Relaxed structures from a DFT study of Ta on C's site in SiC (P63mc)

They can include metastable forms and reference structures, such as a clean host or a free molecule. Learned potentials proposed many of the starting structures, and made any amorphous part.

A periodic cell (C47Si48Ta, charge -1), relaxed in r2SCAN:
96
Lattice="0 0 10.0772 9.2335 5.3309 0 0 10.6619 0" pbc="T T T"
Si 0.021 5.344 0.005
Si 3.101 5.335 -0.001
Si 6.191 5.358 0.005
Si 4.64 8.01 0.003
Si 6.171 10.68 -0.001
Si 7.737 13.344 0.005
Si 0.018 0.01 0.14
C 4.551 2.627 1.833
C 1.589 2.769 1.85
C 3.129 5.328 1.882
C 0.044 5.364 1.889
C 6.174 5.425 1.863
C 1.665 7.889 1.853
C 4.67 8.018 1.887
C 7.664 8.157 1.852
C 3.192 10.653 1.85
C 6.179 10.709 1.882
C 7.785 13.294 1.862
Si 0.01 2.027 2.399
Si 1.761 9.657 2.399
Si 3.047 1.759 2.478
Si 4.627 4.388 2.532
Si 1.58 4.497 2.507
Si 0.065 7.138 2.511
Si 3.169 7.071 2.509
Si 6.214 7.149 2.512
Si 4.685 9.781 2.506
Si 7.708 9.869 2.509
Si 6.114 12.474 2.532
Ta 8.854 5.111 2.702
Si 6.859 14.62 2.847
C 3.067 1.77 4.381
C 1.531 4.435 4.406
C 4.583 4.45 4.439
C 0.003 7.105 4.415
C 3.084 7.103 4.407
C 6.155 7.111 4.416
C 9.202 7.066 4.359
C 1.487 9.765 4.359
C 4.606 9.77 4.406
C 7.694 9.78 4.407
C 6.145 12.405 4.439
C 7.635 4.407 4.554
Si 1.53 2.642 5.003
Si 4.609 2.661 5.034
Si 0.001 5.328 5.031
Si 3.058 5.335 5.046
Si 1.536 7.99 5.02
Si 4.615 7.998 5.029
Si 7.689 7.996 5.02
Si 6.15 10.642 5.045
Si 3.053 10.665 5.003
Si 6.111 5.35 5.103
Si 7.69 13.277 5.101
Si 9.227 15.988 5.146
C 1.538 2.659 6.902
C 4.619 2.667 6.921
C 0.003 5.333 6.919
C 3.076 5.339 6.926
C 1.547 7.999 6.913
C 4.621 7.997 6.917
C 7.7 8.001 6.912
C 3.073 10.663 6.902
C 6.162 10.656 6.925
C 0.008 0.005 6.985
C 6.146 5.344 6.968
C 7.701 13.313 6.967
Si 0.007 3.558 7.546
Si 3.079 3.56 7.54
Si 3.087 8.889 7.546
Si 4.624 11.548 7.54
Si 6.159 3.555 7.579
Si 1.543 6.221 7.553
Si 4.609 6.231 7.579
Si 7.695 6.238 7.59
Si 0.018 8.875 7.589
Si 6.159 8.888 7.552
Si 7.701 11.538 7.578
Si 1.556 11.559 7.589
C 0.019 3.571 9.435
C 3.098 3.573 9.42
C 1.559 6.215 9.437
C 3.102 8.892 9.436
C 6.163 8.905 9.435
C 4.644 11.559 9.419
C 6.176 3.565 9.473
C 4.632 6.234 9.46
C 7.718 6.248 9.459
C 0.038 8.891 9.458
C 1.563 11.563 9.479
C 7.715 11.556 9.459
Si 1.567 2.691 10.055
Si 4.613 2.664 10.06
Si 1.573 7.982 10.061
Si 7.699 8.033 10.061
Si 3.116 10.673 10.055

A periodic cell (C91Si92Ta, charge +1), relaxed in r2SCAN:
184
Lattice="1.5389 7.9964 10.0772 10.7724 7.9964 0 -9.2335 10.6619 0" pbc="T T T"
Si -0.01 5.338 0
Si 3.078 5.333 0.006
Si 6.155 5.332 0.002
Si -1.543 7.997 0
Si 1.535 7.993 0.004
Si 4.611 7.993 0.005
Si -3.076 10.656 0.003
Si -0.002 10.658 0.006
Si 3.078 10.656 0.006
Si 6.153 10.656 0
Si -4.623 13.325 0.006
Si -1.546 13.32 0.006
Si 1.539 13.319 0.004
Si 4.623 13.313 0.002
Ta 2.302 19.096 1.565
C 1.537 2.682 1.893
C -0.009 5.341 1.888
C 3.082 5.331 1.89
C -4.622 7.998 1.886
C -1.541 7.999 1.886
C 1.541 7.994 1.889
C 4.628 7.991 1.89
C 7.721 8.013 1.874
C -6.144 10.658 1.894
C -3.079 10.663 1.889
C -0.002 10.659 1.89
C 3.076 10.651 1.891
C 6.15 10.652 1.888
C 9.14 10.766 1.872
C -4.618 13.327 1.893
C -1.538 13.332 1.89
C 1.54 13.31 1.889
C 4.632 13.279 1.887
C 7.662 13.364 1.879
C 3.124 15.86 1.876
C -3.063 15.999 1.885
C 0.033 16 1.877
Si -1.589 4.516 2.514
Si 1.538 4.463 2.523
Si -3.086 7.125 2.514
Si 0 7.117 2.514
Si 3.085 7.111 2.516
Si 6.185 7.115 2.513
Si -4.605 9.768 2.528
Si -1.538 9.774 2.516
Si 1.538 9.77 2.516
Si 4.615 9.766 2.519
Si 7.678 9.774 2.522
Si -3.07 12.441 2.523
Si -0.002 12.436 2.514
Si 3.078 12.422 2.522
Si 6.16 12.419 2.521
Si 4.658 15.025 2.521
Si -4.603 15.112 2.517
Si -1.515 15.121 2.514
Si 1.539 15.078 2.523
Si 0.132 17.842 2.465
Si -6.135 12.454 2.568
Si 10.629 10.167 2.759
Si 3.347 17.45 2.76
C 1.546 4.452 4.414
C -0.004 7.107 4.404
C 3.084 7.11 4.409
C -4.608 9.776 4.421
C -1.538 9.773 4.406
C 1.538 9.772 4.409
C 4.617 9.771 4.414
C 7.699 9.777 4.42
C -6.16 12.438 4.445
C -3.073 12.441 4.415
C 0.001 12.445 4.403
C 3.078 12.434 4.416
C 6.156 12.431 4.416
C 9.216 12.449 4.409
C -4.602 15.103 4.405
C -1.523 15.113 4.407
C 1.551 15.104 4.421
C 4.623 15.088 4.42
C 7.684 15.105 4.405
C -3.063 17.774 4.408
C 0.026 17.783 4.406
C 3.127 17.734 4.554
C 1.531 20.498 4.553
Si -0.012 5.331 5.021
Si -1.55 7.992 5.015
Si 1.537 7.994 5.016
Si 4.627 7.995 5.027
Si -3.068 10.665 5.039
Si -0.001 10.672 5.014
Si 3.076 10.658 5.031
Si 6.153 10.657 5.041
Si -4.604 13.332 5.047
Si -1.533 13.337 5.032
Si 1.539 13.324 5.037
Si 4.618 13.312 5.046
Si 7.681 13.334 5.042
Si -6.136 15.993 5.019
Si -3.062 15.997 5.029
Si 0.012 16.008 5.031
Si 6.155 15.99 5.043
Si -1.519 18.656 5.03
Si 9.193 10.694 5.105
Si 3.089 15.944 5.109
Si 1.542 18.661 5.056
Si 4.653 18.66 5.098
Si 3.097 21.356 5.095
C 1.522 7.984 6.916
C -3.077 10.66 6.926
C -0.008 10.681 6.893
C 3.07 10.658 6.924
C 6.15 10.659 6.93
C -4.609 13.325 6.931
C -1.538 13.334 6.921
C 1.538 13.326 6.927
C 4.613 13.319 6.934
C 7.685 13.325 6.93
C 10.752 13.309 6.897
C -6.136 15.977 6.897
C -3.072 15.994 6.919
C 0.005 15.996 6.925
C 6.147 15.99 6.928
C 9.208 15.981 6.892
C -4.617 18.654 6.921
C -1.537 18.657 6.926
C 1.544 18.662 6.943
C 3.079 15.972 6.971
C 4.63 18.661 6.965
C -0.021 21.33 6.967
C 3.088 21.33 6.962
Si -0.055 8.91 7.47
Si 3.078 8.883 7.524
Si -1.546 11.559 7.548
Si 1.529 11.552 7.542
Si 9.226 14.212 7.546
Si -7.696 16.82 7.473
Si -4.612 16.875 7.541
Si 4.614 11.544 7.556
Si 7.677 11.554 7.58
Si -3.074 14.22 7.554
Si -0.001 14.22 7.554
Si 3.075 14.199 7.579
Si 6.15 14.214 7.563
Si -1.535 16.881 7.554
Si 1.537 16.88 7.571
Si 4.618 16.876 7.578
Si 7.684 16.879 7.552
Si -3.075 19.545 7.551
Si -0.004 19.543 7.57
Si 3.082 19.547 7.578
Si 6.167 19.548 7.574
Si 1.532 22.207 7.57
Si 4.631 22.207 7.569
C 10.675 16.925 9.344
C 3.07 24.769 9.347
C 3.079 8.885 9.424
C -1.55 11.559 9.444
C 1.523 11.555 9.442
C -3.083 14.217 9.447
C 9.236 14.214 9.444
C -4.619 16.87 9.441
C 7.678 16.878 9.445
C 4.614 11.549 9.454
C -0.006 14.218 9.45
C 3.074 14.206 9.466
C 6.153 14.214 9.455
C -1.543 16.88 9.451
C 1.536 16.879 9.46
C 4.613 16.876 9.464
C -3.077 19.546 9.452
C -0.004 19.541 9.46
C 3.078 19.541 9.464
C 6.158 19.54 9.46
C -1.55 22.212 9.467
C 1.531 22.196 9.457
C 4.625 22.199 9.457
Si 1.391 7.91 9.615
Si 3.064 10.696 10.045
Si -4.593 18.632 10.044
Si -0.016 10.678 10.058
Si -1.548 13.336 10.07
Si -3.075 15.986 10.074
Si 9.208 15.993 10.069
Si 1.529 23.964 10.074
Si 4.627 23.969 10.064

A periodic cell (C91Si92Ta, charge -1), relaxed in r2SCAN:
184
Lattice="1.5389 7.9964 10.0772 10.7724 7.9964 0 -9.2335 10.6619 0" pbc="T T T"
Si -3.081 5.33 0.004
Si -0.003 5.324 0.003
Si 3.081 5.331 0.004
Si 6.155 5.335 0.003
Si -1.542 7.994 0
Si 1.532 7.994 -0.001
Si 7.691 8.005 0.001
Si -3.085 10.667 0.001
Si -0.007 10.663 0
Si -4.621 13.324 0.001
Si -1.537 13.335 0.001
Si 4.623 13.322 0
Si 0.001 16.018 0.003
C -4.536 7.945 1.84
C -6.146 10.706 1.81
C 3.105 15.83 1.843
Ta 1.93 17.773 1.814
C 1.537 2.667 1.872
C -0.003 5.315 1.888
C 3.075 5.327 1.889
C -1.522 7.988 1.885
C 1.526 7.989 1.883
C 4.573 7.995 1.883
C 7.575 8.016 1.889
C 9.234 10.616 1.878
C -3.067 10.659 1.884
C -0.003 10.654 1.885
C 3.072 10.658 1.882
C 6.147 10.657 1.884
C -4.617 13.324 1.889
C -1.533 13.34 1.887
C 1.533 13.303 1.886
C 4.638 13.304 1.887
C 7.712 13.293 1.89
C -3.079 15.994 1.891
C 0.032 16.015 1.895
Si -1.526 4.394 2.517
Si 1.533 4.421 2.512
Si -3.044 7.077 2.501
Si -0.002 7.093 2.514
Si 3.054 7.101 2.513
Si 6.092 7.109 2.519
Si -4.609 9.72 2.522
Si -1.54 9.766 2.512
Si 1.533 9.768 2.509
Si 4.607 9.77 2.51
Si 7.676 9.773 2.519
Si -6.175 12.434 2.497
Si -3.077 12.434 2.513
Si -0.005 12.43 2.512
Si 3.086 12.437 2.51
Si 6.161 12.423 2.517
Si -4.619 15.095 2.516
Si -1.523 15.121 2.524
Si 1.548 15.063 2.545
Si 4.694 15.09 2.539
Si 1.558 20.281 2.471
Si -0.216 17.82 2.648
Si 3.927 17.297 2.886
C 1.532 4.43 4.41
C -0.009 7.096 4.406
C 3.061 7.101 4.405
C -4.595 9.78 4.435
C -1.539 9.767 4.406
C 1.533 9.77 4.4
C 4.608 9.772 4.403
C 7.683 9.765 4.42
C -6.169 12.427 4.404
C -3.08 12.435 4.41
C -0.007 12.437 4.404
C 3.073 12.444 4.402
C 6.155 12.429 4.415
C 9.233 12.426 4.416
C -4.627 15.098 4.411
C -1.552 15.096 4.413
C 1.519 15.093 4.434
C 4.62 15.071 4.444
C 7.692 15.09 4.399
C -3.107 17.763 4.411
C 1.524 20.423 4.415
C 3.051 17.732 4.471
C -0.096 17.752 4.516
Si -0.001 5.321 5.038
Si -1.551 7.986 5.02
Si 1.525 7.99 5.02
Si 4.6 7.991 5.022
Si 9.234 10.648 5.036
Si -3.065 10.665 5.048
Si -0.004 10.663 5.017
Si 3.07 10.671 5.011
Si 6.149 10.657 5.035
Si -4.626 13.318 5.025
Si -1.546 13.323 5.033
Si 1.529 13.317 5.042
Si 7.695 13.318 5.035
Si -6.168 15.986 5.032
Si -3.09 15.987 5.033
Si 6.158 15.987 5.042
Si 1.493 18.649 5.019
Si 3.055 21.307 5.026
Si 4.617 13.306 5.053
Si 3.061 15.944 5.094
Si -0.029 15.979 5.067
Si -1.594 18.662 5.084
Si 4.627 18.669 5.078
C 1.53 8.008 6.903
C -3.073 10.665 6.935
C -0.004 10.678 6.895
C 3.074 10.686 6.884
C 6.149 10.664 6.923
C -4.619 13.322 6.913
C -1.54 13.326 6.921
C 1.535 13.324 6.929
C 4.615 13.321 6.938
C 7.694 13.327 6.928
C 10.779 13.335 6.936
C -6.159 15.994 6.923
C -3.079 15.99 6.918
C -0.007 15.981 6.946
C 6.154 15.992 6.931
C 9.218 15.988 6.902
C -4.616 18.658 6.898
C 1.529 18.65 6.926
C 4.614 18.658 6.948
C -0.005 21.325 6.931
C 3.072 21.32 6.92
C 3.071 15.976 6.961
C -1.562 18.67 6.954
Si -0.031 8.906 7.502
Si 3.09 8.915 7.483
Si 1.535 11.549 7.548
Si -3.081 14.211 7.549
Si -4.616 16.882 7.542
Si 4.614 22.202 7.545
Si 4.614 11.55 7.556
Si 7.691 11.549 7.56
Si -1.538 11.553 7.558
Si -0.004 14.209 7.567
Si 3.075 14.201 7.575
Si 6.154 14.214 7.56
Si 9.233 14.22 7.556
Si -7.685 16.898 7.566
Si -1.544 16.885 7.559
Si 1.528 16.88 7.567
Si 4.614 16.875 7.565
Si 7.691 16.883 7.557
Si -0.007 19.548 7.562
Si 3.063 19.546 7.558
Si 6.159 19.548 7.563
Si -3.091 19.555 7.568
Si 1.538 22.214 7.56
C 3.117 8.959 9.323
C -1.547 11.561 9.45
C 1.534 11.551 9.443
C 4.624 11.563 9.447
C -3.078 14.209 9.438
C -4.6 16.878 9.43
C -1.531 16.888 9.444
C 7.686 16.882 9.449
C 10.705 16.937 9.363
C -3.085 19.549 9.447
C 4.623 22.191 9.429
C -0.001 14.212 9.458
C 3.075 14.211 9.462
C 6.156 14.22 9.454
C 9.234 14.228 9.455
C 1.534 16.881 9.456
C 4.609 16.881 9.454
C 3.07 19.548 9.452
C 6.153 19.543 9.452
C -0.003 19.553 9.455
C -1.539 22.217 9.454
C 1.543 22.225 9.455
C 3.094 24.894 9.478
Si 1.527 8.168 9.881
Si -4.654 18.666 10.041
Si 4.655 23.964 10.049
Si -0.015 10.673 10.072
Si 3.089 10.677 10.064
Si -3.055 15.984 10.059
Si 6.148 15.995 10.076
Si 4.611 18.66 10.074
Si 7.692 18.657 10.075
Si 3.078 21.327 10.075

A periodic cell (C91Si92Ta, atomic moments summing to 0.5 μB), relaxed in r2SCAN:
184
Lattice="1.5389 7.9964 10.0772 10.7724 7.9964 0 -9.2335 10.6619 0" pbc="T T T"
Si -0.01 5.33 0
Si 3.077 5.326 0.005
Si 1.536 7.991 0
Si 4.61 7.994 0.002
Si -3.073 10.658 0.001
Si 0.001 10.662 0.002
Si 3.081 10.66 0.002
Si -4.625 13.325 0.006
Si -1.544 13.324 0.002
Si 1.541 13.327 0
Si 4.625 13.322 0.001
Ta 2.371 19.061 1.5
C 1.545 2.675 1.889
C -0.007 5.335 1.886
C 3.084 5.327 1.888
C -4.614 7.999 1.884
C -1.537 7.999 1.882
C 1.545 7.994 1.884
C 4.633 7.991 1.886
C 7.733 8.017 1.866
C -6.116 10.648 1.903
C -3.067 10.664 1.887
C 0.005 10.662 1.885
C 3.08 10.655 1.886
C 6.151 10.654 1.884
C 9.146 10.761 1.884
C -4.615 13.325 1.892
C -1.533 13.338 1.886
C 1.546 13.317 1.886
C 4.636 13.288 1.885
C 7.67 13.362 1.877
C 3.129 15.882 1.884
C -3.058 16 1.88
C 0.044 16.011 1.871
Si 0.194 17.878 2.43
Si 1.538 4.442 2.516
Si -1.581 4.501 2.515
Si -3.083 7.122 2.508
Si 0.004 7.112 2.506
Si 3.09 7.107 2.51
Si 6.2 7.118 2.506
Si -4.599 9.77 2.527
Si -1.532 9.775 2.51
Si 1.543 9.771 2.508
Si 4.618 9.767 2.513
Si 7.683 9.778 2.516
Si -3.067 12.443 2.518
Si 0.003 12.443 2.507
Si 3.083 12.428 2.516
Si 6.164 12.422 2.516
Si 4.657 15.04 2.519
Si -4.6 15.109 2.513
Si -1.504 15.132 2.508
Si 1.548 15.09 2.519
Si -6.141 12.444 2.569
Si 10.634 10.055 2.721
Si 3.329 17.479 2.808
C 1.548 4.453 4.409
C -0.002 7.107 4.394
C 3.088 7.11 4.4
C -4.595 9.775 4.423
C -1.532 9.774 4.4
C 1.542 9.774 4.399
C 4.62 9.772 4.407
C 7.701 9.778 4.417
C -6.157 12.435 4.448
C -3.069 12.444 4.412
C 0.005 12.449 4.396
C 3.082 12.437 4.41
C 6.159 12.43 4.412
C 9.218 12.452 4.409
C -4.598 15.104 4.402
C -1.516 15.118 4.403
C 1.559 15.106 4.42
C 4.63 15.085 4.42
C 7.685 15.104 4.397
C -3.054 17.775 4.401
C 0.041 17.79 4.392
C 1.526 20.507 4.547
C 3.151 17.715 4.603
Si -0.009 5.33 5.014
Si -1.55 7.99 5.003
Si 1.539 7.994 5.004
Si 4.633 7.994 5.019
Si -3.06 10.666 5.037
Si 0.004 10.676 5.004
Si 3.079 10.66 5.025
Si 6.158 10.656 5.035
Si -4.604 13.332 5.044
Si -1.528 13.341 5.027
Si 1.543 13.328 5.033
Si 4.623 13.311 5.043
Si 7.685 13.334 5.037
Si -6.136 15.993 5.012
Si -3.057 15.999 5.022
Si 0.021 16.019 5.021
Si 6.16 15.991 5.041
Si -1.505 18.656 5.02
Si 1.559 18.668 5.042
Si 9.202 10.695 5.097
Si 3.1 15.938 5.123
Si 4.663 18.657 5.108
Si 3.09 21.353 5.084
C 1.519 7.987 6.895
C -3.072 10.664 6.924
C -0.006 10.686 6.878
C 3.071 10.659 6.913
C 6.151 10.659 6.925
C -4.606 13.329 6.93
C -1.534 13.336 6.917
C 1.54 13.325 6.923
C 4.614 13.317 6.932
C 7.684 13.325 6.926
C 10.754 13.312 6.891
C -6.134 15.981 6.891
C -3.068 15.997 6.914
C 0.009 15.998 6.92
C 6.148 15.99 6.926
C 9.202 15.979 6.874
C -4.614 18.654 6.908
C -1.532 18.659 6.92
C 1.548 18.663 6.941
C 3.081 15.964 6.983
C 4.638 18.665 6.973
C -0.022 21.333 6.965
C 3.091 21.333 6.957
Si -0.064 8.913 7.446
Si 3.077 8.881 7.517
Si 1.53 11.548 7.54
Si -1.539 11.561 7.549
Si 9.227 14.214 7.538
Si -7.695 16.83 7.469
Si -4.61 16.878 7.535
Si -1.53 16.884 7.549
Si 7.685 16.88 7.547
Si -3.073 19.545 7.545
Si 4.613 11.541 7.555
Si 7.678 11.553 7.577
Si -3.07 14.223 7.551
Si 0.004 14.222 7.551
Si 3.076 14.194 7.583
Si 6.15 14.214 7.561
Si 1.541 16.883 7.568
Si 4.62 16.877 7.578
Si 0.001 19.545 7.565
Si 3.084 19.55 7.575
Si 6.171 19.553 7.576
Si 1.534 22.209 7.564
Si 4.631 22.212 7.566
C 10.632 16.937 9.294
C 3.067 24.786 9.338
C 3.079 8.884 9.39
C -1.543 11.56 9.444
C 1.521 11.551 9.438
C -3.078 14.22 9.445
C -0.002 14.219 9.447
C 9.234 14.217 9.437
C -4.613 16.869 9.434
C -1.539 16.882 9.447
C 7.67 16.881 9.44
C -3.073 19.548 9.447
C 4.613 11.544 9.45
C 3.075 14.201 9.468
C 6.151 14.213 9.453
C 1.537 16.881 9.459
C 4.612 16.878 9.464
C -0.001 19.544 9.457
C 3.081 19.546 9.462
C 6.161 19.548 9.46
C -1.55 22.213 9.465
C 1.532 22.201 9.452
C 4.626 22.211 9.457
Si 1.335 7.938 9.623
Si 3.056 10.683 10.049
Si -4.589 18.631 10.039
Si -0.009 10.662 10.069
Si -1.544 13.334 10.069
Si 7.695 13.33 10.075
Si -3.072 15.989 10.072
Si -0.001 15.994 10.074
Si 9.202 15.999 10.061
Si 7.696 18.656 10.074
Si 1.535 23.973 10.069
Si 4.624 23.987 10.067

A periodic cell (C91Si92Ta, charge +2, atomic moments summing to 0.6 μB), relaxed in r2SCAN:
184
Lattice="1.5389 7.9964 10.0772 10.7724 7.9964 0 -9.2335 10.6619 0" pbc="T T T"
Si 1.534 2.703 0.017
Si -3.08 5.341 0.003
Si 3.085 5.345 0.005
Si 6.145 5.321 0.002
Si 0.008 5.351 0.004
Si -4.619 7.997 0.01
Si -1.538 7.997 0.009
Si 1.542 8.001 0.006
Si 4.611 7.997 0
Si -6.154 10.657 0.024
Si -3.082 10.659 0.014
Si 0.003 10.659 0.013
Si 3.079 10.661 0.006
Si 6.154 10.665 0
Si -4.618 13.329 0.014
Si -1.545 13.317 0.011
Si 1.543 13.324 0.011
Si 4.62 13.328 0.01
Si -0.033 15.981 0.018
Si 3.087 15.995 0.024
Ta 0.979 18.984 1.197
C 1.613 2.748 1.905
C 0.018 5.335 1.895
C 3.109 5.365 1.895
C -4.623 7.989 1.891
C -1.535 7.989 1.898
C 1.553 7.996 1.899
C 4.652 8.002 1.891
C 7.77 7.994 1.855
C -3.084 10.648 1.896
C 9.274 10.609 1.856
C -6.158 10.676 1.895
C 0.006 10.651 1.901
C 3.089 10.653 1.897
C 6.179 10.653 1.889
C -4.599 13.334 1.898
C -1.549 13.29 1.894
C 1.546 13.308 1.893
C 4.625 13.32 1.893
C 7.707 13.309 1.887
C -0.031 15.892 1.906
C -3.062 15.985 1.889
C 3.065 15.984 1.893
Si -1.516 4.436 2.509
Si 1.583 4.497 2.531
Si -3.08 7.1 2.515
Si 0.009 7.114 2.524
Si 3.103 7.126 2.525
Si 6.188 7.095 2.51
Si -4.629 9.768 2.524
Si -1.542 9.768 2.519
Si 1.547 9.768 2.524
Si 4.635 9.776 2.519
Si 7.711 9.768 2.536
Si -6.127 12.45 2.533
Si -3.079 12.418 2.526
Si 0.003 12.428 2.52
Si 3.087 12.431 2.519
Si 6.162 12.434 2.521
Si -1.561 15.043 2.534
Si -4.604 15.11 2.524
Si 1.545 15.073 2.53
Si 4.608 15.104 2.522
Si 2.99 17.819 2.474
Si 10.91 9.958 2.715
Si -0.088 17.56 2.719
C 1.552 4.455 4.425
C 0.004 7.109 4.436
C 3.088 7.115 4.436
C -4.63 9.773 4.415
C -1.545 9.773 4.411
C 1.543 9.77 4.436
C 4.628 9.776 4.413
C 7.711 9.766 4.425
C -6.154 12.447 4.427
C -3.079 12.433 4.42
C 0.002 12.446 4.41
C 3.079 12.444 4.411
C 6.154 12.436 4.414
C 9.229 12.432 4.402
C -4.606 15.104 4.418
C -1.541 15.091 4.427
C 1.534 15.104 4.424
C 4.606 15.108 4.414
C 7.681 15.099 4.404
C -3.062 17.77 4.406
C 3.054 17.785 4.405
C -0.026 17.737 4.537
C 1.556 20.48 4.534
Si -0.004 5.318 5.019
Si -1.562 7.994 5.008
Si 1.547 7.995 5.022
Si 4.639 8.002 5.021
Si -3.091 10.659 5.034
Si -0.009 10.678 5.01
Si 3.091 10.677 5.017
Si 6.163 10.666 5.043
Si -4.61 13.324 5.046
Si -1.543 13.319 5.044
Si 1.541 13.331 5.038
Si 4.616 13.334 5.036
Si 7.687 13.327 5.03
Si -6.135 15.989 5.031
Si -3.07 15.99 5.045
Si 3.07 16.007 5.035
Si 6.142 15.995 5.033
Si 4.602 18.659 5.035
Si 9.226 10.677 5.079
Si -0.006 15.953 5.099
Si -1.551 18.659 5.083
Si 1.541 18.66 5.067
Si 3.112 21.348 5.096
C -3.082 10.662 6.924
C -0.006 10.698 6.893
C 3.089 10.698 6.906
C 6.156 10.665 6.933
C -4.608 13.325 6.935
C -1.538 13.334 6.932
C 1.541 13.334 6.927
C 4.618 13.338 6.926
C 7.689 13.325 6.92
C 10.746 13.301 6.907
C -6.132 15.976 6.92
C -3.077 15.998 6.934
C 3.073 15.999 6.929
C 6.145 15.994 6.923
C 9.198 15.981 6.891
C -4.585 18.657 6.913
C 4.614 18.659 6.929
C 1.545 7.994 7.034
C -0.001 15.979 6.967
C -1.542 18.66 6.957
C 1.538 18.66 6.951
C -0.012 21.323 6.954
C 3.092 21.332 6.967
Si -0.126 8.958 7.452
Si 3.205 8.969 7.491
Si -1.559 11.569 7.549
Si 1.543 11.572 7.547
Si 9.216 14.205 7.544
Si -7.702 16.732 7.493
Si 7.665 16.887 7.545
Si 4.633 11.577 7.564
Si 7.689 11.553 7.573
Si -3.075 14.219 7.566
Si 0.001 14.21 7.579
Si 3.08 14.226 7.56
Si 6.154 14.223 7.556
Si -4.605 16.881 7.569
Si -1.538 16.879 7.58
Si 1.54 16.881 7.577
Si 4.609 16.884 7.56
Si 0.001 19.542 7.579
Si 3.082 19.542 7.575
Si 6.152 19.545 7.561
Si -3.059 19.558 7.58
Si 1.531 22.188 7.577
Si 4.637 22.195 7.583
Si 1.551 7.994 8.989
C 10.7 16.925 9.319
C 3.086 8.916 9.432
C -1.548 11.562 9.444
C 1.544 11.567 9.441
C 9.224 14.206 9.438
C 7.682 16.886 9.443
C 3.057 24.859 9.434
C 4.617 11.559 9.46
C -3.08 14.221 9.458
C 0.002 14.214 9.467
C 3.084 14.223 9.457
C 6.16 14.219 9.451
C -4.626 16.89 9.459
C -1.543 16.88 9.468
C 1.54 16.88 9.468
C 4.617 16.882 9.457
C -3.087 19.55 9.467
C -0.002 19.542 9.467
C 3.08 19.546 9.465
C 6.156 19.547 9.457
C -1.543 22.21 9.462
C 1.536 22.211 9.465
C 4.62 22.221 9.466
Si -0.001 10.713 10.026
Si 9.192 15.971 10.025
